Relaxed crystal structures

GdBO3 (R-3c), relaxed in r2SCAN:
{"group": "R-3c", "cell": {"a": 5.03, "c": 16.998}, "sites": [["Gd", "6b", 0, 0, 0], ["B", "6a", 0, 0, 0.25], ["O", "18e", 0.274, 0, 0.25]]}

GdLuO3 (R-3), relaxed in r2SCAN:
{"group": "R-3", "cell": {"a": 5.756, "c": 15.078}, "sites": [["Gd", "6c", 0, 0, 0.3619], ["Lu", "6c", 0, 0, 0.1451], ["O", "18f", 0.2987, 0.0123, 0.2483]]}

Lu2O3 (Ia-3), no spin, relaxed in r2SCAN:
{"group": "Ia-3", "cell": {"a": 10.358}, "sites": [["Lu", "8b", 0.25, 0.25, 0.25], ["Lu", "24d", 0.9669, 0, 0.25], ["O", "48e", 0.3917, 0.1525, 0.3799]]}

GdYO3 (R-3), relaxed in r2SCAN:
{"group": "R-3", "cell": {"a": 5.839, "c": 15.166}, "sites": [["Gd", "6c", 0, 0, 0.3606], ["Y", "6c", 0, 0, 0.1429], ["O", "18f", 0.2944, 0.0052, 0.2492]]}

GdLuO3 (R-3), relaxed in HSE06:
{"group": "R-3", "cell": {"a": 5.764, "c": 15.119}, "sites": [["Gd", "6c", 0, 0, 0.3614], ["Lu", "6c", 0, 0, 0.1452], ["O", "18f", 0.298, 0.0108, 0.2484]]}

GdLuO3 (C2), relaxed in r2SCAN:
{"group": "C2", "cell": {"a": 14.956, "b": 10.579, "c": 10.574, "beta": 134.97}, "sites": [["Gd", "2a", 0, 0, 0], ["Gd", "2a", 0, 0.497, 0], ["Gd", "4c", 0.0021, 0.7182, 0.2527], ["Gd", "4c", 0.0042, 0.2165, 0.2589], ["Gd", "4c", 0.2203, 0.9674, 0.9697], ["Lu", "2b", 0, 0.4375, 0.5], ["Lu", "2b", 0, 0.9349, 0.5], ["Lu", "4c", 0.2191, 0.4676, 0.4695], ["Lu", "4c", 0.2484, 0.2177, 0.7783], ["Lu", "4c", 0.2482, 0.7176, 0.715], ["O", "4c", 0.1002, 0.0875, 0.7017], ["O", "4c", 0.1006, 0.5867, 0.495], ["O", "4c", 0.1038, 0.8447, 0.9981], ["O", "4c", 0.1049, 0.3455, 0.2149], ["O", "4c", 0.1261, 0.3594, 0.7725], ["O", "4c", 0.1299, 0.5796, 0.9812], ["O", "4c", 0.1306, 0.8635, 0.4805], ["O", "4c", 0.1344, 0.0756, 0.2864], ["O", "4c", 0.1397, 0.8156, 0.7545], ["O", "4c", 0.1436, 0.1241, 0.0241], ["O", "4c", 0.146, 0.3216, 0.5284], ["O", "4c", 0.1491, 0.6175, 0.271]]}

GdLuO3 (Ibca), relaxed in r2SCAN:
{"group": "Ibca", "cell": {"a": 10.558, "b": 10.57, "c": 10.616}, "sites": [["Lu", "8b", 0.25, 0.25, 0.25], ["Lu", "8c", 0.9656, 0, 0.25], ["Gd", "8d", 0.25, 0.9684, 0], ["Gd", "8e", 0, 0.25, 0.9666], ["O", "16f", 0.3905, 0.1505, 0.3762], ["O", "16f", 0.3813, 0.3912, 0.1572], ["O", "16f", 0.1539, 0.3786, 0.3856]]}

GdLuO3 (Pba2), relaxed in r2SCAN:
{"group": "Pba2", "cell": {"a": 10.586, "b": 10.59, "c": 10.558}, "sites": [["Gd", "4c", 0.2487, 0.0018, 0.75], ["Gd", "4c", 0.967, 0.7499, 0.2508], ["Gd", "4c", 0.7516, 0.217, 0.5004], ["Gd", "2a", 0, 0, 0.9703], ["Gd", "2b", 0, 0.5, 0.0319], ["Lu", "4c", 0.2502, 0.0014, 0.2507], ["Lu", "4c", 0.0312, 0.7493, 0.7506], ["Lu", "4c", 0.2487, 0.7187, 0.0007], ["Lu", "2a", 0, 0, 0.4666], ["Lu", "2b", 0, 0.5, 0.5336], ["O", "4c", 0.3905, 0.9085, 0.3803], ["O", "4c", 0.891, 0.3957, 0.8799], ["O", "4c", 0.6007, 0.6002, 0.6209], ["O", "4c", 0.1156, 0.0979, 0.1211], ["O", "4c", 0.3763, 0.1418, 0.1523], ["O", "4c", 0.8824, 0.6403, 0.6525], ["O", "4c", 0.6205, 0.3507, 0.8514], ["O", "4c", 0.1201, 0.8662, 0.3464], ["O", "4c", 0.1515, 0.1261, 0.3933], ["O", "4c", 0.6514, 0.6331, 0.8908], ["O", "4c", 0.8551, 0.3704, 0.6089], ["O", "4c", 0.3414, 0.8707, 0.1096]]}
